Relaxed structures from a DFT study of an adlayer of SiH3 on Cu(111)

They can include metastable forms and reference structures, such as a clean host or a free molecule. Learned potentials proposed many of the starting structures, and made any amorphous part.

A slab (Cu64H3Si), relaxed in rev-vdW-DF2 with the first 32 atoms held:
68
Lattice="10.2041 0 0 -5.102 8.837 0 0 0 22.5" pbc="T T F"
Cu 1.276 0.736 6
Cu 3.826 0.736 6
Cu 6.378 0.736 6
Cu 8.929 0.736 6
Cu 0 2.946 6
Cu 2.551 2.946 6
Cu 5.102 2.946 6
Cu 7.653 2.946 6
Cu -1.276 5.155 6
Cu 1.275 5.155 6
Cu 3.826 5.155 6
Cu 6.378 5.155 6
Cu -2.551 7.364 6
Cu 0 7.364 6
Cu 2.551 7.364 6
Cu 5.102 7.364 6
Cu 0 0 8.083
Cu 2.551 0 8.083
Cu 5.102 0 8.083
Cu 7.653 0 8.083
Cu -1.276 2.209 8.083
Cu 1.275 2.209 8.083
Cu 3.826 2.209 8.083
Cu 6.378 2.209 8.083
Cu -2.551 4.418 8.083
Cu 0 4.418 8.083
Cu 2.551 4.418 8.083
Cu 5.102 4.418 8.083
Cu -3.827 6.628 8.083
Cu -1.276 6.628 8.083
Cu 1.276 6.628 8.083
Cu 3.826 6.628 8.083
Cu 2.519 1.492 10.149
Cu 7.615 1.496 10.143
Cu 3.793 3.706 10.14
Cu 6.354 3.699 10.139
Cu 2.519 5.914 10.137
Cu 5.071 5.911 10.146
Cu -3.865 8.118 10.133
Cu -1.307 8.123 10.148
Cu 1.243 8.117 10.139
Cu 3.791 8.126 10.145
Cu -0.04 1.504 10.163
Cu 5.074 1.497 10.152
Cu -1.297 3.709 10.184
Cu 1.226 3.693 10.171
Cu -2.577 5.902 10.163
Cu -0.049 5.906 10.17
Cu 1.247 0.739 12.196
Cu 8.871 0.74 12.201
Cu 3.789 0.765 12.217
Cu 6.325 0.754 12.202
Cu 7.573 2.947 12.216
Cu 2.536 2.966 12.198
Cu 5.052 2.97 12.204
Cu 1.26 5.2 12.179
Cu 3.783 5.182 12.208
Cu 6.306 5.183 12.205
Cu -2.607 7.417 12.194
Cu -0.037 7.417 12.201
Cu 2.507 7.392 12.207
Cu 5.055 7.39 12.205
Cu 0.01 2.926 12.291
Cu -1.335 5.253 12.284
H 0.003 3.105 14.135
Si -1.472 3.635 14.077
H -1.184 5.185 14.094
H 8.193 3.354 15.442

A slab (Cu64H3Si), relaxed in rev-vdW-DF2 with the first 32 atoms held:
68
Lattice="10.2041 0 0 -5.102 8.837 0 0 0 22.5" pbc="T T F"
Cu 1.276 0.736 6
Cu 3.826 0.736 6
Cu 6.378 0.736 6
Cu 8.929 0.736 6
Cu 0 2.946 6
Cu 2.551 2.946 6
Cu 5.102 2.946 6
Cu 7.653 2.946 6
Cu -1.276 5.155 6
Cu 1.275 5.155 6
Cu 3.826 5.155 6
Cu 6.378 5.155 6
Cu -2.551 7.364 6
Cu 0 7.364 6
Cu 2.551 7.364 6
Cu 5.102 7.364 6
Cu 0 0 8.083
Cu 2.551 0 8.083
Cu 5.102 0 8.083
Cu 7.653 0 8.083
Cu -1.276 2.209 8.083
Cu 1.275 2.209 8.083
Cu 3.826 2.209 8.083
Cu 6.378 2.209 8.083
Cu -2.551 4.418 8.083
Cu 0 4.418 8.083
Cu 2.551 4.418 8.083
Cu 5.102 4.418 8.083
Cu -3.827 6.628 8.083
Cu -1.276 6.628 8.083
Cu 1.276 6.628 8.083
Cu 3.826 6.628 8.083
Cu -0.033 1.492 10.146
Cu 5.064 1.487 10.125
Cu 1.244 3.705 10.141
Cu -2.58 5.911 10.148
Cu -0.029 5.909 10.139
Cu 2.516 5.911 10.143
Cu 5.067 5.908 10.141
Cu 3.791 8.116 10.144
Cu 2.521 1.491 10.152
Cu 7.617 1.503 10.165
Cu -1.327 3.693 10.177
Cu 3.807 3.691 10.158
Cu 6.353 3.691 10.171
Cu -3.861 8.116 10.152
Cu -1.306 8.121 10.155
Cu 1.237 8.134 10.162
Cu 3.765 0.747 12.214
Cu 8.901 0.742 12.186
Cu 1.234 0.755 12.213
Cu 6.298 0.76 12.232
Cu 5.04 2.943 12.236
Cu -0.015 2.969 12.197
Cu 2.503 2.968 12.207
Cu -1.306 5.202 12.199
Cu 1.238 5.183 12.208
Cu 3.784 5.177 12.2
Cu 6.329 5.201 12.185
Cu -2.597 7.388 12.218
Cu -0.047 7.382 12.208
Cu 2.507 7.387 12.202
Cu 5.057 7.384 12.212
Cu 7.654 2.996 12.318
H 7.683 3.038 14.122
Si 6.37 2.164 14.201
H 5.439 3.035 14.991
H 6.765 1.04 15.109

A slab (Cu64H3Si), relaxed in rev-vdW-DF2 with the first 32 atoms held:
68
Lattice="10.2041 0 0 -5.102 8.837 0 0 0 22.5" pbc="T T F"
Cu 1.276 0.736 6
Cu 3.826 0.736 6
Cu 6.378 0.736 6
Cu 8.929 0.736 6
Cu 0 2.946 6
Cu 2.551 2.946 6
Cu 5.102 2.946 6
Cu 7.653 2.946 6
Cu -1.276 5.155 6
Cu 1.275 5.155 6
Cu 3.826 5.155 6
Cu 6.378 5.155 6
Cu -2.551 7.364 6
Cu 0 7.364 6
Cu 2.551 7.364 6
Cu 5.102 7.364 6
Cu 0 0 8.083
Cu 2.551 0 8.083
Cu 5.102 0 8.083
Cu 7.653 0 8.083
Cu -1.276 2.209 8.083
Cu 1.275 2.209 8.083
Cu 3.826 2.209 8.083
Cu 6.378 2.209 8.083
Cu -2.551 4.418 8.083
Cu 0 4.418 8.083
Cu 2.551 4.418 8.083
Cu 5.102 4.418 8.083
Cu -3.827 6.628 8.083
Cu -1.276 6.628 8.083
Cu 1.276 6.628 8.083
Cu 3.826 6.628 8.083
Cu -0.033 1.485 10.144
Cu 5.072 1.49 10.136
Cu 7.617 1.49 10.138
Cu -1.31 3.699 10.14
Cu 1.242 3.702 10.149
Cu -0.032 5.913 10.14
Cu 2.524 5.914 10.144
Cu 1.243 8.123 10.138
Cu 3.805 8.113 10.142
Cu 2.517 1.491 10.153
Cu 3.793 3.703 10.153
Cu 6.34 3.716 10.169
Cu -2.602 5.921 10.193
Cu 5.075 5.904 10.154
Cu -3.851 8.117 10.154
Cu -1.323 8.116 10.169
Cu 1.221 0.791 12.204
Cu 3.793 0.788 12.198
Cu 6.338 0.759 12.204
Cu 8.879 0.768 12.204
Cu 5.04 2.949 12.198
Cu 7.621 2.95 12.194
Cu -0.041 2.969 12.213
Cu 2.501 2.975 12.219
Cu -1.287 5.162 12.175
Cu 1.235 5.179 12.213
Cu 3.752 5.175 12.204
Cu -0.02 7.39 12.194
Cu 2.499 7.391 12.204
Cu 5.023 7.41 12.21
Cu 6.311 5.111 12.29
Cu -2.546 7.444 12.29
H 6.458 5.197 14.136
Si 6.183 6.741 14.084
H -2.546 7.275 14.135
H 5.615 7.07 15.425

A slab (Cu64H3Si), relaxed in rev-vdW-DF2 with the first 32 atoms held:
68
Lattice="10.2041 0 0 -5.102 8.837 0 0 0 22.5" pbc="T T F"
Cu 1.276 0.736 6
Cu 3.826 0.736 6
Cu 6.378 0.736 6
Cu 8.929 0.736 6
Cu 0 2.946 6
Cu 2.551 2.946 6
Cu 5.102 2.946 6
Cu 7.653 2.946 6
Cu -1.276 5.155 6
Cu 1.275 5.155 6
Cu 3.826 5.155 6
Cu 6.378 5.155 6
Cu -2.551 7.364 6
Cu 0 7.364 6
Cu 2.551 7.364 6
Cu 5.102 7.364 6
Cu 0 0 8.083
Cu 2.551 0 8.083
Cu 5.102 0 8.083
Cu 7.653 0 8.083
Cu -1.276 2.209 8.083
Cu 1.275 2.209 8.083
Cu 3.826 2.209 8.083
Cu 6.378 2.209 8.083
Cu -2.551 4.418 8.083
Cu 0 4.418 8.083
Cu 2.551 4.418 8.083
Cu 5.102 4.418 8.083
Cu -3.827 6.628 8.083
Cu -1.276 6.628 8.083
Cu 1.276 6.628 8.083
Cu 3.826 6.628 8.083
Cu -0.039 1.492 10.149
Cu 2.518 1.493 10.143
Cu 7.62 1.49 10.148
Cu -1.305 3.701 10.139
Cu 1.242 3.7 10.139
Cu 3.792 3.701 10.146
Cu -3.86 8.124 10.14
Cu 1.228 8.111 10.15
Cu 3.788 8.125 10.145
Cu 5.083 1.482 10.159
Cu 6.345 3.697 10.152
Cu -2.585 5.907 10.15
Cu -0.035 5.924 10.173
Cu 2.516 5.926 10.16
Cu 5.068 5.911 10.15
Cu -1.295 8.111 10.174
Cu 1.232 0.764 12.206
Cu 3.768 0.781 12.193
Cu 6.368 0.761 12.235
Cu 8.906 0.775 12.218
Cu -0.042 2.972 12.209
Cu 2.51 2.973 12.209
Cu 5.061 2.97 12.203
Cu 7.613 2.974 12.203
Cu -1.337 5.157 12.2
Cu 1.241 5.154 12.189
Cu 3.785 5.181 12.205
Cu 6.327 5.175 12.216
Cu -2.624 7.384 12.197
Cu 2.521 7.415 12.23
Cu 5.061 7.39 12.204
Cu -0.087 7.361 12.312
H -0.123 7.318 14.122
Si 1.214 8.154 14.199
H 2.114 7.277 15.018
H 5.944 0.475 15.073

A slab (Cu64H3Si), relaxed in rev-vdW-DF2 with the first 32 atoms held:
68
Lattice="10.2041 0 0 -5.102 8.837 0 0 0 22.5" pbc="T T F"
Cu 1.276 0.736 6
Cu 3.826 0.736 6
Cu 6.378 0.736 6
Cu 8.929 0.736 6
Cu 0 2.946 6
Cu 2.551 2.946 6
Cu 5.102 2.946 6
Cu 7.653 2.946 6
Cu -1.276 5.155 6
Cu 1.275 5.155 6
Cu 3.826 5.155 6
Cu 6.378 5.155 6
Cu -2.551 7.364 6
Cu 0 7.364 6
Cu 2.551 7.364 6
Cu 5.102 7.364 6
Cu 0 0 8.083
Cu 2.551 0 8.083
Cu 5.102 0 8.083
Cu 7.653 0 8.083
Cu -1.276 2.209 8.083
Cu 1.275 2.209 8.083
Cu 3.826 2.209 8.083
Cu 6.378 2.209 8.083
Cu -2.551 4.418 8.083
Cu 0 4.418 8.083
Cu 2.551 4.418 8.083
Cu 5.102 4.418 8.083
Cu -3.827 6.628 8.083
Cu -1.276 6.628 8.083
Cu 1.276 6.628 8.083
Cu 3.826 6.628 8.083
Cu 5.07 1.496 10.144
Cu 7.622 1.495 10.141
Cu 1.244 3.708 10.126
Cu 6.344 3.703 10.143
Cu -2.586 5.907 10.141
Cu 5.072 5.908 10.139
Cu -1.309 8.119 10.146
Cu 3.795 8.116 10.148
Cu -0.02 1.49 10.171
Cu 2.506 1.489 10.165
Cu -1.293 3.695 10.158
Cu 3.779 3.699 10.162
Cu -0.03 5.909 10.152
Cu 2.519 5.907 10.156
Cu -3.862 8.139 10.177
Cu 1.245 8.123 10.152
Cu 3.809 0.758 12.186
Cu 6.338 0.766 12.212
Cu 8.865 0.755 12.185
Cu -0.029 3 12.236
Cu 2.492 3.003 12.232
Cu 5.061 2.972 12.201
Cu 7.614 2.971 12.2
Cu -1.318 5.185 12.207
Cu 1.236 5.203 12.214
Cu 3.788 5.187 12.208
Cu 6.335 5.174 12.208
Cu -2.578 7.365 12.196
Cu -0.037 7.391 12.213
Cu 2.508 7.392 12.218
Cu 5.046 7.367 12.199
Cu 1.233 0.711 12.318
H 1.21 0.663 14.122
Si 1.335 2.236 14.203
H 0.114 2.626 14.98
H 2.5 2.433 15.122

A slab (Cu64H6Si2), relaxed in rev-vdW-DF2 with the first 32 atoms held:
72
Lattice="10.2041 0 0 -5.102 8.837 0 0 0 22.5" pbc="T T F"
Cu 1.276 0.736 6
Cu 3.826 0.736 6
Cu 6.378 0.736 6
Cu 8.929 0.736 6
Cu 0 2.946 6
Cu 2.551 2.946 6
Cu 5.102 2.946 6
Cu 7.653 2.946 6
Cu -1.276 5.155 6
Cu 1.275 5.155 6
Cu 3.826 5.155 6
Cu 6.378 5.155 6
Cu -2.551 7.364 6
Cu 0 7.364 6
Cu 2.551 7.364 6
Cu 5.102 7.364 6
Cu 0 0 8.083
Cu 2.551 0 8.083
Cu 5.102 0 8.083
Cu 7.653 0 8.083
Cu -1.276 2.209 8.083
Cu 1.275 2.209 8.083
Cu 3.826 2.209 8.083
Cu 6.378 2.209 8.083
Cu -2.551 4.418 8.083
Cu 0 4.418 8.083
Cu 2.551 4.418 8.083
Cu 5.102 4.418 8.083
Cu -3.827 6.628 8.083
Cu -1.276 6.628 8.083
Cu 1.276 6.628 8.083
Cu 3.826 6.628 8.083
Cu 5.069 1.489 10.141
Cu -1.324 3.69 10.142
Cu 1.24 3.708 10.146
Cu 3.796 3.701 10.13
Cu -0.035 5.908 10.149
Cu 5.071 5.913 10.144
Cu -3.86 8.134 10.148
Cu 1.246 8.12 10.136
Cu 3.809 8.11 10.144
Cu -0.02 1.499 10.187
Cu 2.504 1.485 10.176
Cu 7.618 1.505 10.168
Cu 6.357 3.697 10.175
Cu -2.578 5.901 10.155
Cu 2.517 5.91 10.151
Cu -1.322 8.108 10.164
Cu 6.317 0.738 12.2
Cu 8.869 0.737 12.177
Cu 3.803 0.763 12.195
Cu -0.038 3.023 12.216
Cu 2.518 3 12.195
Cu 5.03 2.966 12.197
Cu -1.288 5.18 12.23
Cu 1.25 5.203 12.223
Cu 3.78 5.179 12.199
Cu 6.315 5.178 12.202
Cu -2.605 7.369 12.223
Cu -0.041 7.392 12.2
Cu 2.508 7.388 12.2
Cu 5.073 7.367 12.237
Cu 1.238 0.811 12.309
Cu 7.567 2.941 12.314
H 1.306 0.85 14.131
H 7.551 2.882 14.123
Si -1.38 3.815 14.2
Si -4.019 8.13 14.206
H -2.794 7.649 14.929
H -0.401 2.967 14.958
H -1.815 4.899 15.139
H 5.048 7.996 15.171

A slab (Cu64H6Si2), relaxed in rev-vdW-DF2 with the first 32 atoms held:
72
Lattice="10.2041 0 0 -5.102 8.837 0 0 0 22.5" pbc="T T F"
Cu 1.276 0.736 6
Cu 3.826 0.736 6
Cu 6.378 0.736 6
Cu 8.929 0.736 6
Cu 0 2.946 6
Cu 2.551 2.946 6
Cu 5.102 2.946 6
Cu 7.653 2.946 6
Cu -1.276 5.155 6
Cu 1.275 5.155 6
Cu 3.826 5.155 6
Cu 6.378 5.155 6
Cu -2.551 7.364 6
Cu 0 7.364 6
Cu 2.551 7.364 6
Cu 5.102 7.364 6
Cu 0 0 8.083
Cu 2.551 0 8.083
Cu 5.102 0 8.083
Cu 7.653 0 8.083
Cu -1.276 2.209 8.083
Cu 1.275 2.209 8.083
Cu 3.826 2.209 8.083
Cu 6.378 2.209 8.083
Cu -2.551 4.418 8.083
Cu 0 4.418 8.083
Cu 2.551 4.418 8.083
Cu 5.102 4.418 8.083
Cu -3.827 6.628 8.083
Cu -1.276 6.628 8.083
Cu 1.276 6.628 8.083
Cu 3.826 6.628 8.083
Cu 5.073 1.49 10.142
Cu 7.621 1.487 10.15
Cu -1.31 3.694 10.139
Cu 3.796 3.696 10.137
Cu -2.588 5.914 10.136
Cu 5.074 5.914 10.143
Cu -3.86 8.136 10.144
Cu 1.245 8.128 10.121
Cu -0.014 1.481 10.165
Cu 2.502 1.483 10.165
Cu 1.243 3.725 10.181
Cu 6.346 3.708 10.153
Cu -0.019 5.909 10.172
Cu 2.511 5.91 10.17
Cu -1.306 8.106 10.168
Cu 3.795 8.109 10.174
Cu 3.805 0.776 12.187
Cu 6.335 0.784 12.215
Cu 8.868 0.775 12.193
Cu -0.067 2.976 12.189
Cu 2.532 2.976 12.19
Cu 5.063 2.972 12.215
Cu 7.606 2.974 12.217
Cu -1.338 5.171 12.178
Cu 3.802 5.171 12.18
Cu 6.335 5.161 12.221
Cu -2.608 7.366 12.217
Cu -0.029 7.42 12.229
Cu 2.491 7.424 12.227
Cu 5.075 7.361 12.226
Cu 1.233 0.802 12.318
Cu 1.232 5.144 12.333
H 1.257 0.828 14.147
H 1.213 5.122 14.155
Si 1.269 6.696 14.207
Si -3.867 8.091 14.198
H 0.057 7.052 15.015
H -2.661 7.758 15.026
H 5.14 7.787 15.049
H 2.456 6.969 15.082

A slab (Cu64H6Si2), relaxed in rev-vdW-DF2 with the first 32 atoms held:
72
Lattice="10.2041 0 0 -5.102 8.837 0 0 0 22.5" pbc="T T F"
Cu 1.276 0.736 6
Cu 3.826 0.736 6
Cu 6.378 0.736 6
Cu 8.929 0.736 6
Cu 0 2.946 6
Cu 2.551 2.946 6
Cu 5.102 2.946 6
Cu 7.653 2.946 6
Cu -1.276 5.155 6
Cu 1.275 5.155 6
Cu 3.826 5.155 6
Cu 6.378 5.155 6
Cu -2.551 7.364 6
Cu 0 7.364 6
Cu 2.551 7.364 6
Cu 5.102 7.364 6
Cu 0 0 8.083
Cu 2.551 0 8.083
Cu 5.102 0 8.083
Cu 7.653 0 8.083
Cu -1.276 2.209 8.083
Cu 1.275 2.209 8.083
Cu 3.826 2.209 8.083
Cu 6.378 2.209 8.083
Cu -2.551 4.418 8.083
Cu 0 4.418 8.083
Cu 2.551 4.418 8.083
Cu 5.102 4.418 8.083
Cu -3.827 6.628 8.083
Cu -1.276 6.628 8.083
Cu 1.276 6.628 8.083
Cu 3.826 6.628 8.083
Cu -0.033 1.489 10.141
Cu -1.306 3.701 10.13
Cu 3.778 3.69 10.142
Cu 6.342 3.708 10.146
Cu -0.031 5.912 10.143
Cu 5.067 5.908 10.148
Cu -3.856 8.12 10.136
Cu -1.293 8.109 10.145
Cu 1.242 8.134 10.147
Cu 2.516 1.505 10.168
Cu 5.082 1.499 10.188
Cu 7.606 1.485 10.176
Cu 1.255 3.696 10.175
Cu -2.585 5.91 10.151
Cu 2.524 5.901 10.155
Cu 3.78 8.108 10.163
Cu 1.215 0.737 12.2
Cu 3.767 0.736 12.177
Cu 8.904 0.762 12.195
Cu -0.072 2.966 12.197
Cu 5.063 3.023 12.217
Cu 7.62 2.999 12.195
Cu -1.322 5.179 12.199
Cu 1.213 5.178 12.202
Cu 3.814 5.18 12.23
Cu 6.353 5.202 12.223
Cu -2.594 7.388 12.2
Cu -0.029 7.366 12.237
Cu 2.497 7.369 12.222
Cu 5.061 7.391 12.199
Cu 6.34 0.811 12.309
Cu 2.465 2.94 12.313
H 6.405 0.85 14.132
H 2.448 2.878 14.122
Si 3.717 3.815 14.2
Si 1.096 8.128 14.205
H 2.321 7.662 14.937
H 4.696 2.972 14.964
H 3.277 4.9 15.136
H -0.047 7.983 15.163

A slab (Cu64H6Si2), relaxed in rev-vdW-DF2 with the first 32 atoms held:
72
Lattice="10.2041 0 0 -5.102 8.837 0 0 0 22.5" pbc="T T F"
Cu 1.276 0.736 6
Cu 3.826 0.736 6
Cu 6.378 0.736 6
Cu 8.929 0.736 6
Cu 0 2.946 6
Cu 2.551 2.946 6
Cu 5.102 2.946 6
Cu 7.653 2.946 6
Cu -1.276 5.155 6
Cu 1.275 5.155 6
Cu 3.826 5.155 6
Cu 6.378 5.155 6
Cu -2.551 7.364 6
Cu 0 7.364 6
Cu 2.551 7.364 6
Cu 5.102 7.364 6
Cu 0 0 8.083
Cu 2.551 0 8.083
Cu 5.102 0 8.083
Cu 7.653 0 8.083
Cu -1.276 2.209 8.083
Cu 1.275 2.209 8.083
Cu 3.826 2.209 8.083
Cu 6.378 2.209 8.083
Cu -2.551 4.418 8.083
Cu 0 4.418 8.083
Cu 2.551 4.418 8.083
Cu 5.102 4.418 8.083
Cu -3.827 6.628 8.083
Cu -1.276 6.628 8.083
Cu 1.276 6.628 8.083
Cu 3.826 6.628 8.083
Cu 5.063 1.493 10.142
Cu 7.621 1.493 10.143
Cu -1.311 3.701 10.14
Cu 3.788 3.701 10.146
Cu 2.525 5.907 10.125
Cu -3.863 8.126 10.127
Cu -0.026 1.485 10.151
Cu 2.5 1.486 10.154
Cu 1.239 3.721 10.164
Cu 6.341 3.704 10.15
Cu -2.592 5.924 10.158
Cu -0.03 5.923 10.17
Cu 5.065 5.925 10.166
Cu -1.307 8.109 10.196
Cu 1.232 8.115 10.164
Cu 3.788 8.11 10.171
Cu 3.78 0.797 12.195
Cu 6.336 0.784 12.185
Cu 8.866 0.776 12.2
Cu -0.049 2.978 12.193
Cu 2.506 2.975 12.201
Cu 5.055 2.976 12.216
Cu 7.609 2.974 12.215
Cu -1.331 5.167 12.181
Cu 1.26 5.186 12.243
Cu 3.793 5.168 12.21
Cu 6.33 5.163 12.211
Cu -2.639 7.396 12.249
Cu 2.517 7.367 12.228
Cu 1.215 0.767 12.265
Cu -0.081 7.418 12.322
Cu 5.062 7.397 12.255
Si 1.246 6.63 14.213
H -0.084 7.451 14.196
Si -3.923 8.117 14.298
H 1.216 0.688 14.829
H -2.704 7.436 14.861
H 5.098 7.457 14.947
H 2.18 7.489 15.011
H 0.919 5.442 15.067

A slab (Cu64H9Si3), relaxed in rev-vdW-DF2 with the first 32 atoms held:
76
Lattice="10.2041 0 0 -5.102 8.837 0 0 0 22.5" pbc="T T F"
Cu 1.276 0.736 6
Cu 3.826 0.736 6
Cu 6.378 0.736 6
Cu 8.929 0.736 6
Cu 0 2.946 6
Cu 2.551 2.946 6
Cu 5.102 2.946 6
Cu 7.653 2.946 6
Cu -1.276 5.155 6
Cu 1.275 5.155 6
Cu 3.826 5.155 6
Cu 6.378 5.155 6
Cu -2.551 7.364 6
Cu 0 7.364 6
Cu 2.551 7.364 6
Cu 5.102 7.364 6
Cu 0 0 8.083
Cu 2.551 0 8.083
Cu 5.102 0 8.083
Cu 7.653 0 8.083
Cu -1.276 2.209 8.083
Cu 1.275 2.209 8.083
Cu 3.826 2.209 8.083
Cu 6.378 2.209 8.083
Cu -2.551 4.418 8.083
Cu 0 4.418 8.083
Cu 2.551 4.418 8.083
Cu 5.102 4.418 8.083
Cu -3.827 6.628 8.083
Cu -1.276 6.628 8.083
Cu 1.276 6.628 8.083
Cu 3.826 6.628 8.083
Cu -1.328 3.696 10.129
Cu 1.244 3.707 10.138
Cu 3.81 3.696 10.134
Cu 2.515 5.905 10.146
Cu -3.847 8.111 10.138
Cu 1.242 8.125 10.123
Cu 3.799 8.117 10.136
Cu -0.033 1.501 10.155
Cu 2.503 1.5 10.165
Cu 5.063 1.506 10.165
Cu 7.623 1.506 10.178
Cu 6.344 3.685 10.196
Cu -2.573 5.916 10.175
Cu -0.03 5.905 10.153
Cu 5.055 5.918 10.159
Cu -1.323 8.111 10.164
Cu 6.324 0.731 12.192
Cu 8.878 0.741 12.205
Cu 1.206 0.764 12.221
Cu 3.776 0.756 12.179
Cu -0.04 2.995 12.204
Cu 2.493 2.992 12.212
Cu -1.281 5.161 12.224
Cu 1.236 5.199 12.235
Cu 3.757 5.187 12.225
Cu 6.318 5.194 12.17
Cu -0.024 7.393 12.189
Cu 2.501 7.395 12.19
Cu 5.047 7.41 12.228
Cu 5.054 2.949 12.308
Cu 7.596 2.943 12.31
Cu -2.562 7.372 12.307
H 5.036 2.932 14.234
H 7.607 2.878 14.178
Si -1.293 3.742 14.207
Si 3.717 3.751 14.205
H -2.541 7.395 14.219
Si -3.914 8.127 14.203
H 1.44 0.547 14.984
H -0.341 2.908 15.013
H 2.754 2.919 14.999
H 4.022 4.968 15.025
H 5.407 7.257 15.047
H -1.663 4.914 15.068

A slab (Cu64H9Si3), relaxed in rev-vdW-DF2 with the first 32 atoms held:
76
Lattice="10.2041 0 0 -5.102 8.837 0 0 0 22.5" pbc="T T F"
Cu 1.276 0.736 6
Cu 3.826 0.736 6
Cu 6.378 0.736 6
Cu 8.929 0.736 6
Cu 0 2.946 6
Cu 2.551 2.946 6
Cu 5.102 2.946 6
Cu 7.653 2.946 6
Cu -1.276 5.155 6
Cu 1.275 5.155 6
Cu 3.826 5.155 6
Cu 6.378 5.155 6
Cu -2.551 7.364 6
Cu 0 7.364 6
Cu 2.551 7.364 6
Cu 5.102 7.364 6
Cu 0 0 8.083
Cu 2.551 0 8.083
Cu 5.102 0 8.083
Cu 7.653 0 8.083
Cu -1.276 2.209 8.083
Cu 1.275 2.209 8.083
Cu 3.826 2.209 8.083
Cu 6.378 2.209 8.083
Cu -2.551 4.418 8.083
Cu 0 4.418 8.083
Cu 2.551 4.418 8.083
Cu 5.102 4.418 8.083
Cu -3.827 6.628 8.083
Cu -1.276 6.628 8.083
Cu 1.276 6.628 8.083
Cu 3.826 6.628 8.083
Cu 2.53 1.487 10.138
Cu 5.074 1.49 10.13
Cu -2.572 5.909 10.141
Cu -0.017 5.905 10.149
Cu 5.066 5.916 10.136
Cu 3.793 8.137 10.142
Cu -0.05 1.487 10.16
Cu 7.625 1.479 10.186
Cu -1.308 3.717 10.154
Cu 1.243 3.714 10.159
Cu 3.806 3.696 10.158
Cu 6.336 3.691 10.152
Cu 2.506 5.91 10.172
Cu -3.869 8.113 10.157
Cu -1.299 8.124 10.157
Cu 1.242 8.116 10.187
Cu 1.25 0.77 12.176
Cu 6.294 0.774 12.241
Cu -0.045 2.98 12.181
Cu 2.503 2.963 12.192
Cu 7.61 3.005 12.189
Cu -1.332 5.21 12.245
Cu 3.803 5.161 12.196
Cu 6.333 5.18 12.183
Cu -2.619 7.394 12.201
Cu -0.066 7.371 12.234
Cu 2.543 7.389 12.223
Cu 5.046 7.369 12.228
Cu 3.78 0.765 12.25
Cu 8.887 0.81 12.319
Cu 5.059 2.962 12.26
Cu 1.262 5.162 12.312
H 8.909 0.837 14.188
Si -0.074 5.91 14.23
Si 3.849 8.11 14.212
Si 5.027 1.507 14.295
H 1.29 5.173 14.267
H 3.844 0.79 14.885
H 6.241 0.825 14.862
H 5.015 2.887 14.89
H 0.164 7.168 15.013
H 2.644 7.724 15.019
H -0.983 5.049 15.053
H 5.046 7.803 15.058

A slab (Cu64H9Si3), relaxed in rev-vdW-DF2 with the first 32 atoms held:
76
Lattice="10.2041 0 0 -5.102 8.837 0 0 0 22.5" pbc="T T F"
Cu 1.276 0.736 6
Cu 3.826 0.736 6
Cu 6.378 0.736 6
Cu 8.929 0.736 6
Cu 0 2.946 6
Cu 2.551 2.946 6
Cu 5.102 2.946 6
Cu 7.653 2.946 6
Cu -1.276 5.155 6
Cu 1.275 5.155 6
Cu 3.826 5.155 6
Cu 6.378 5.155 6
Cu -2.551 7.364 6
Cu 0 7.364 6
Cu 2.551 7.364 6
Cu 5.102 7.364 6
Cu 0 0 8.083
Cu 2.551 0 8.083
Cu 5.102 0 8.083
Cu 7.653 0 8.083
Cu -1.276 2.209 8.083
Cu 1.275 2.209 8.083
Cu 3.826 2.209 8.083
Cu 6.378 2.209 8.083
Cu -2.551 4.418 8.083
Cu 0 4.418 8.083
Cu 2.551 4.418 8.083
Cu 5.102 4.418 8.083
Cu -3.827 6.628 8.083
Cu -1.276 6.628 8.083
Cu 1.276 6.628 8.083
Cu 3.826 6.628 8.083
Cu -1.313 3.696 10.123
Cu 1.248 3.71 10.147
Cu 3.807 3.686 10.131
Cu -2.586 5.913 10.137
Cu 2.516 5.906 10.14
Cu -3.858 8.137 10.138
Cu 1.24 8.136 10.136
Cu -0.015 1.486 10.164
Cu 2.504 1.499 10.178
Cu 5.085 1.5 10.194
Cu 7.607 1.483 10.168
Cu 6.33 3.703 10.176
Cu -0.03 5.911 10.152
Cu 5.059 5.904 10.156
Cu -1.306 8.106 10.157
Cu 3.795 8.106 10.168
Cu 3.778 0.753 12.168
Cu 8.894 0.767 12.178
Cu -0.057 2.994 12.188
Cu 2.5 3.016 12.221
Cu 7.633 2.99 12.193
Cu -1.325 5.175 12.195
Cu 1.21 5.179 12.236
Cu 3.759 5.178 12.213
Cu 6.347 5.186 12.206
Cu -2.606 7.371 12.218
Cu -0.033 7.366 12.231
Cu 2.493 7.371 12.206
Cu 5.074 7.365 12.221
Cu 1.231 0.805 12.309
Cu 6.355 0.782 12.31
Cu 5.078 2.982 12.308
H 1.236 0.824 14.183
H 6.43 0.801 14.167
H 5.078 3.006 14.248
Si 3.722 3.756 14.214
Si -3.852 8.098 14.196
Si 1.143 8.083 14.207
H 2.803 2.885 15.019
H 3.97 4.994 15.024
H 2.351 7.617 14.967
H 5.155 7.728 15.023
H -2.644 7.763 15.02
H -0.031 7.893 15.121
